Relaxed structures from a DFT study of interstitial B at the Σ5 (310)[001] symmetric tilt grain boundary in θ-CuAl2

They can include metastable forms and reference structures, such as a clean host or a free molecule. Learned potentials proposed many of the starting structures, and made any amorphous part.

A slab (Al112BCu56), relaxed in r2SCAN with the first 28 atoms held:
169
Lattice="9.5995 0 0 -2.3999 9.4891 0 0 0 38.23" pbc="T T F"
Cu -1.171 4.779 16.171
Cu 1.175 4.779 16.171
Cu 3.628 4.779 16.171
Cu 5.974 4.779 16.171
Al 2.402 2.585 16.505
Al 7.201 2.585 16.505
Al 0.002 8.845 16.641
Al 4.801 8.845 16.641
Al 0.002 6.408 18.136
Al 4.801 6.408 18.136
Cu 1.198 1.093 18.152
Cu 3.605 1.093 18.152
Cu 5.998 1.093 18.152
Cu 8.405 1.093 18.152
Al 0.002 3.423 18.158
Al 4.801 3.423 18.158
Al 2.402 5.254 18.166
Al 7.201 5.254 18.166
Al 2.402 8.339 18.163
Al 7.201 8.339 18.163
Al 0.002 8.835 19.67
Al 4.801 8.835 19.67
Al 2.402 2.576 19.808
Al 7.201 2.576 19.808
Cu -1.171 4.767 20.154
Cu 1.176 4.767 20.154
Cu 3.628 4.767 20.154
Cu 5.975 4.767 20.154
Al 2.175 0.134 6.469
Al 7.467 0.103 6.463
B 0.021 0.679 6.503
Al 0.093 6.947 6.589
Al 4.796 6.904 6.585
Cu 5.999 4.733 6.752
Cu -1.159 4.799 6.767
Cu 1.223 4.814 6.812
Cu 3.617 4.778 6.799
Al 0.031 2.695 6.892
Al 2.42 8.908 6.94
Al 4.794 2.66 7.185
Al 7.232 8.338 7.457
Al 2.428 6.511 8.207
Al 2.37 3.238 8.341
Al 7.26 3.206 8.304
Cu 3.58 0.985 8.527
Cu 6.038 0.985 8.518
Al 7.203 6.034 8.458
Cu 1.183 0.986 8.627
Cu 8.441 0.984 8.617
Al 4.749 5.038 9.035
Al 0.076 5.077 9.035
Al 0.02 8.271 9.005
Al 4.807 8.255 8.99
Al 4.797 2.561 10.142
Al 0.007 2.623 10.166
Al 2.418 8.977 10.232
Al 7.201 8.931 10.344
Cu 1.225 6.734 10.548
Cu 3.594 6.713 10.533
Cu -1.181 6.69 10.588
Cu 6.004 6.669 10.581
Al 2.399 1.238 10.844
Al 7.21 1.231 10.838
Al 7.22 4.421 10.774
Al 2.397 4.46 10.767
Al 0.003 8.344 12.119
Al 4.808 8.336 12.101
Al 0.017 5.123 12.152
Al 4.793 5.121 12.15
Cu 1.202 2.882 12.406
Cu 3.6 2.881 12.387
Cu 6.002 2.872 12.386
Cu 8.399 2.875 12.411
Al 4.8 0.634 12.669
Al 0.003 0.653 12.723
Al 2.409 6.977 12.779
Al 7.209 6.971 12.796
Al 2.397 4.538 13.937
Al 7.199 4.532 13.945
Al 2.406 1.356 14.067
Al 7.194 1.351 14.071
Cu -1.193 8.603 14.374
Cu 1.201 8.604 14.366
Cu 3.604 8.604 14.361
Cu 5.997 8.601 14.369
Al 0.005 6.34 14.542
Al 4.8 6.339 14.544
Al 0.004 3.155 14.632
Al 4.797 3.157 14.62
Al 0.002 0.771 15.911
Al 4.797 0.771 15.908
Al 2.403 6.986 15.891
Al 7.198 6.983 15.892
Al 0.001 0.748 20.408
Al 4.8 0.747 20.405
Al 2.4 6.971 20.434
Al 7.2 6.972 20.435
Al 0.004 3.14 21.677
Al 4.806 3.137 21.675
Al 0.002 6.321 21.792
Al 4.801 6.32 21.792
Cu -1.193 8.581 21.954
Cu 1.199 8.581 21.957
Cu 3.606 8.581 21.955
Cu 5.998 8.581 21.957
Al 2.403 1.327 22.244
Al 7.204 1.328 22.243
Al 2.401 4.532 22.381
Al 7.201 4.53 22.381
Al 0.005 0.617 23.63
Al 4.806 0.617 23.631
Al 2.408 6.956 23.566
Al 7.207 6.955 23.565
Cu 1.207 2.861 23.894
Cu 3.604 2.862 23.891
Cu 6.007 2.86 23.893
Cu 8.404 2.863 23.893
Al 0.006 5.108 24.183
Al 4.805 5.108 24.184
Al 0.003 8.299 24.217
Al 4.803 8.298 24.218
Al 2.41 1.219 25.433
Al 7.21 1.219 25.434
Al 2.407 4.425 25.535
Al 7.207 4.425 25.536
Cu -1.19 6.675 25.813
Cu 1.208 6.675 25.81
Cu 3.61 6.675 25.814
Cu 6.008 6.675 25.81
Al 7.209 8.915 26.05
Al 0.008 2.603 26.123
Al 4.808 2.602 26.123
Al 2.409 8.915 26.051
Al 0.011 5.013 27.339
Al 4.811 5.012 27.339
Al 0.013 8.229 27.452
Al 4.813 8.23 27.452
Cu 1.215 0.978 27.672
Cu 3.607 0.978 27.67
Cu 6.015 0.978 27.672
Cu 8.407 0.978 27.671
Al 2.408 3.211 27.944
Al 7.208 3.211 27.944
Al 2.407 6.377 28.049
Al 7.208 6.377 28.048
Al 0.008 2.526 29.248
Al 4.808 2.526 29.247
Al 2.413 8.837 29.192
Al 7.213 8.836 29.191
Cu -1.186 4.748 29.59
Cu 1.204 4.747 29.588
Cu 3.613 4.748 29.59
Cu 6.004 4.748 29.588
Al 2.411 0.629 29.932
Al 7.211 0.63 29.933
Al 0.007 6.982 29.866
Al 4.806 6.982 29.866
Al 2.407 6.386 31.032
Al 7.207 6.387 31.032
Al 2.414 3.049 31.089
Al 7.213 3.051 31.089
Cu -1.202 8.52 31.422
Cu 1.219 8.518 31.421
Cu 3.598 8.52 31.422
Cu 6.019 8.519 31.421
Al 0.007 1.197 31.633
Al 4.804 1.198 31.633
Al 0.015 3.914 31.705
Al 4.814 3.914 31.705

A slab (Al112BCu56), relaxed in r2SCAN with the first 28 atoms held:
169
Lattice="9.5995 0 0 -2.3999 9.4891 0 0 0 38.23" pbc="T T F"
Cu -1.171 4.779 16.171
Cu 1.175 4.779 16.171
Cu 3.628 4.779 16.171
Cu 5.974 4.779 16.171
Al 2.402 2.585 16.505
Al 7.201 2.585 16.505
Al 0.002 8.845 16.641
Al 4.801 8.845 16.641
Al 0.002 6.408 18.136
Al 4.801 6.408 18.136
Cu 1.198 1.093 18.152
Cu 3.605 1.093 18.152
Cu 5.998 1.093 18.152
Cu 8.405 1.093 18.152
Al 0.002 3.423 18.158
Al 4.801 3.423 18.158
Al 2.402 5.254 18.166
Al 7.201 5.254 18.166
Al 2.402 8.339 18.163
Al 7.201 8.339 18.163
Al 0.002 8.835 19.67
Al 4.801 8.835 19.67
Al 2.402 2.576 19.808
Al 7.201 2.576 19.808
Cu -1.171 4.767 20.154
Cu 1.176 4.767 20.154
Cu 3.628 4.767 20.154
Cu 5.975 4.767 20.154
Al 2.411 0.142 6.517
Al 7.211 0.139 6.516
Al 0.005 6.916 6.588
Al 4.809 6.915 6.588
Cu -1.179 4.747 6.79
Cu 1.201 4.749 6.789
Cu 3.621 4.748 6.792
Cu 6.001 4.748 6.789
Al 2.412 8.762 7.139
Al 7.213 8.761 7.138
Al 0.012 2.616 7.182
Al 4.81 2.617 7.184
Al 2.408 3.213 8.348
Al 7.209 3.213 8.347
Al 2.412 6.342 8.286
Al 7.212 6.341 8.287
Cu 1.214 0.978 8.628
Cu 3.604 0.978 8.627
Cu 6.014 0.977 8.627
Cu 8.404 0.977 8.626
Al 0.015 5.065 9.021
Al 4.816 5.064 9.021
Al 0.011 8.246 8.975
Al 4.811 8.245 8.974
Al 0.004 2.603 10.165
Al 4.804 2.603 10.166
Al 2.41 8.929 10.275
Al 7.21 8.929 10.276
Cu -1.19 6.696 10.547
Cu 1.217 6.697 10.547
Cu 3.61 6.696 10.546
Cu 6.016 6.697 10.547
Al 2.411 4.45 10.758
Al 7.212 4.45 10.758
Al 2.406 1.224 10.88
Al 7.206 1.224 10.879
Al 0.007 5.127 12.143
Al 4.806 5.127 12.142
Al 0.009 8.323 12.115
Al 4.808 8.323 12.114
Cu 1.205 2.884 12.399
Cu 3.602 2.884 12.403
Cu 6.005 2.884 12.399
Cu 8.402 2.885 12.403
Al 0.003 0.637 12.688
Al 4.803 0.637 12.688
Al 2.411 6.973 12.777
Al 7.211 6.973 12.778
Al 2.4 4.539 13.942
Al 7.199 4.539 13.942
Al 2.402 1.35 14.065
Al 7.202 1.35 14.066
Cu -1.194 8.601 14.369
Cu 1.201 8.599 14.368
Cu 3.606 8.601 14.369
Cu 6 8.599 14.368
Al 0.003 6.338 14.539
Al 4.802 6.337 14.539
Al 0.003 3.155 14.627
Al 4.803 3.155 14.627
Al -0.002 0.77 15.907
Al 4.799 0.77 15.908
Al 2.402 6.984 15.893
Al 7.202 6.983 15.893
Al 0 0.752 20.406
Al 4.801 0.754 20.406
Al 2.402 6.974 20.433
Al 7.201 6.973 20.436
Al 0.002 3.142 21.683
Al 4.806 3.144 21.686
Al 0.002 6.326 21.785
Al 4.801 6.324 21.787
Cu -1.194 8.586 21.952
Cu 1.199 8.588 21.952
Cu 3.607 8.589 21.953
Cu 5.998 8.587 21.96
Al 2.403 1.334 22.249
Al 7.204 1.338 22.246
Al 2.4 4.532 22.38
Al 7.201 4.529 22.383
Al 0.004 0.622 23.634
Al 4.805 0.623 23.632
Al 2.408 6.962 23.552
Al 7.205 6.961 23.557
Cu 1.204 2.867 23.897
Cu 3.605 2.867 23.902
Cu 6.007 2.864 23.909
Cu 8.403 2.869 23.904
Al -0.002 5.112 24.18
Al 4.81 5.111 24.176
Al 0 8.316 24.209
Al 4.803 8.31 24.216
Al 2.412 1.232 25.44
Al 7.211 1.23 25.45
Al 2.404 4.44 25.516
Al 7.206 4.427 25.557
Cu -1.199 6.687 25.797
Cu 1.197 6.696 25.781
Cu 3.616 6.687 25.788
Cu 6.01 6.678 25.796
Al 2.42 8.93 26.049
Al 0.015 2.642 26.14
Al 4.809 2.622 26.145
Al 7.207 8.936 26.054
Al 4.816 5.036 27.364
Al -0.007 5.051 27.355
Al -0.022 8.261 27.411
Al 4.852 8.253 27.421
Cu 1.217 1.019 27.67
Cu 3.62 0.993 27.68
Cu 6.029 0.992 27.704
Cu 8.407 1.019 27.688
Al 2.417 3.256 27.935
Al 2.406 6.346 27.924
Al 7.199 3.253 27.996
Al 7.196 6.396 28.052
Al 2.451 8.831 29.143
Al 0.007 2.589 29.248
Al 7.196 8.882 29.199
Al 4.812 2.563 29.286
Cu -1.183 4.789 29.64
Cu 1.229 4.834 29.613
Cu 3.58 4.833 29.645
Cu 5.979 4.779 29.656
Al 0.006 7.003 29.795
Al 4.8 7.025 29.812
Al 2.43 0.504 29.884
Al 7.205 0.735 30.009
B 2.426 6.822 30.104
Al 2.387 2.91 30.964
Al 7.199 6.447 31.037
Al 7.206 3.145 31.194
Cu 1.271 8.326 31.364
Cu -1.178 8.528 31.438
Cu 3.592 8.454 31.362
Cu 6.021 8.574 31.415
Al 4.699 1.139 31.642
Al 0.056 1.256 31.637
Al 4.721 3.937 31.817
Al 0.078 4.008 31.785
Al 2.389 5.601 31.956

A slab (Al112BCu56), relaxed in r2SCAN with the first 28 atoms held:
169
Lattice="9.5995 0 0 -2.3999 9.4891 0 0 0 38.23" pbc="T T F"
Cu -1.171 4.779 16.171
Cu 1.175 4.779 16.171
Cu 3.628 4.779 16.171
Cu 5.974 4.779 16.171
Al 2.402 2.585 16.505
Al 7.201 2.585 16.505
Al 0.002 8.845 16.641
Al 4.801 8.845 16.641
Al 0.002 6.408 18.136
Al 4.801 6.408 18.136
Cu 1.198 1.093 18.152
Cu 3.605 1.093 18.152
Cu 5.998 1.093 18.152
Cu 8.405 1.093 18.152
Al 0.002 3.423 18.158
Al 4.801 3.423 18.158
Al 2.402 5.254 18.166
Al 7.201 5.254 18.166
Al 2.402 8.339 18.163
Al 7.201 8.339 18.163
Al 0.002 8.835 19.67
Al 4.801 8.835 19.67
Al 2.402 2.576 19.808
Al 7.201 2.576 19.808
Cu -1.171 4.767 20.154
Cu 1.176 4.767 20.154
Cu 3.628 4.767 20.154
Cu 5.975 4.767 20.154
Al 2.459 1.616 6.348
Al 6.968 0.171 6.485
Al 4.72 6.82 6.525
Al 0.164 6.882 6.526
Cu 3.654 4.648 6.785
Cu 1.254 4.683 6.778
Cu 6.04 4.705 6.835
Cu -1.159 4.786 6.835
Al -1.552 8.981 6.78
Al 4.902 2.485 6.997
Al 2.067 8.969 6.955
Al 0.04 2.613 7.138
B 6.08 8.34 7.223
Al 7.194 6.599 8.067
Al 2.432 6.417 8.169
Al 7.24 3.106 8.286
Cu 8.449 0.821 8.432
Al 2.461 3.305 8.521
Cu 1.249 1.036 8.708
Cu 3.606 1.047 8.684
Cu 5.993 0.962 8.678
Al 0.043 8.289 8.949
Al 4.842 5.024 9.018
Al 0.043 5.054 8.994
Al 4.741 8.232 8.978
Al -0.018 2.561 10.166
Al 4.82 2.606 10.215
Al 7.222 8.945 10.284
Al 2.391 8.954 10.308
Cu -1.21 6.692 10.454
Cu 1.213 6.707 10.506
Cu 3.607 6.692 10.504
Cu 6.028 6.689 10.501
Al 7.205 4.416 10.707
Al 2.41 1.24 10.933
Al 7.219 1.202 10.854
Al 2.417 4.501 10.859
Al 4.835 5.129 12.127
Al -0.023 5.151 12.124
Al -0.001 8.299 12.101
Al 4.809 8.309 12.104
Cu 1.199 2.904 12.42
Cu 3.605 2.893 12.442
Cu 6.012 2.879 12.424
Cu 8.399 2.879 12.377
Al 0.005 0.643 12.697
Al 4.806 0.644 12.712
Al 7.212 6.967 12.75
Al 2.404 6.98 12.756
Al 7.203 4.546 13.933
Al 2.402 4.556 13.95
Al 2.397 1.347 14.074
Al 7.209 1.345 14.07
Cu -1.196 8.593 14.362
Cu 1.196 8.597 14.366
Cu 3.604 8.597 14.371
Cu 5.998 8.592 14.357
Al -0.002 6.335 14.532
Al 4.797 6.335 14.532
Al -0.004 3.158 14.627
Al 4.802 3.155 14.644
Al -0.003 0.763 15.905
Al 4.796 0.763 15.911
Al 2.398 6.981 15.887
Al 7.199 6.984 15.89
Al -0.001 0.746 20.405
Al 4.799 0.747 20.407
Al 2.4 6.97 20.433
Al 7.199 6.971 20.433
Al 0.005 3.138 21.675
Al 4.805 3.138 21.675
Al 0 6.318 21.793
Al 4.801 6.318 21.794
Cu -1.194 8.579 21.953
Cu 1.198 8.577 21.958
Cu 3.605 8.578 21.953
Cu 5.998 8.578 21.958
Al 2.404 1.325 22.242
Al 7.202 1.324 22.243
Al 2.402 4.527 22.38
Al 7.202 4.528 22.381
Al 0.005 0.614 23.63
Al 4.805 0.614 23.63
Al 2.408 6.952 23.566
Al 7.207 6.952 23.566
Cu 1.206 2.856 23.892
Cu 3.603 2.859 23.892
Cu 6.006 2.857 23.892
Cu 8.403 2.86 23.892
Al 0.005 5.105 24.185
Al 4.804 5.105 24.185
Al 0.003 8.295 24.218
Al 4.803 8.295 24.217
Al 2.408 1.216 25.433
Al 7.208 1.216 25.433
Al 2.407 4.421 25.535
Al 7.206 4.421 25.535
Cu -1.191 6.672 25.814
Cu 1.207 6.671 25.811
Cu 3.608 6.672 25.814
Cu 6.006 6.671 25.81
Al 2.407 8.911 26.049
Al 0.007 2.599 26.122
Al 4.807 2.599 26.122
Al 7.208 8.912 26.05
Al 0.009 5.009 27.34
Al 4.808 5.008 27.339
Al 0.011 8.227 27.452
Al 4.811 8.226 27.451
Cu 1.214 0.975 27.672
Cu 3.606 0.975 27.67
Cu 6.013 0.974 27.671
Cu 8.405 0.975 27.669
Al 2.405 3.208 27.944
Al 7.205 3.208 27.944
Al 2.405 6.374 28.049
Al 7.204 6.373 28.047
Al 0.006 2.521 29.248
Al 4.806 2.522 29.248
Al 2.411 8.835 29.192
Al 7.211 8.834 29.191
Cu -1.189 4.744 29.59
Cu 1.202 4.744 29.59
Cu 3.611 4.744 29.59
Cu 6.001 4.744 29.588
Al 2.408 0.626 29.932
Al 7.208 0.627 29.931
Al 0.005 6.979 29.866
Al 4.804 6.979 29.864
Al 2.405 6.384 31.031
Al 7.204 6.385 31.027
Al 2.411 3.046 31.09
Al 7.21 3.046 31.089
Cu -1.204 8.517 31.421
Cu 1.217 8.517 31.421
Cu 3.596 8.517 31.421
Cu 6.016 8.517 31.419
Al 0.005 1.194 31.635
Al 4.804 1.195 31.634
Al 0.012 3.907 31.706
Al 4.812 3.911 31.706
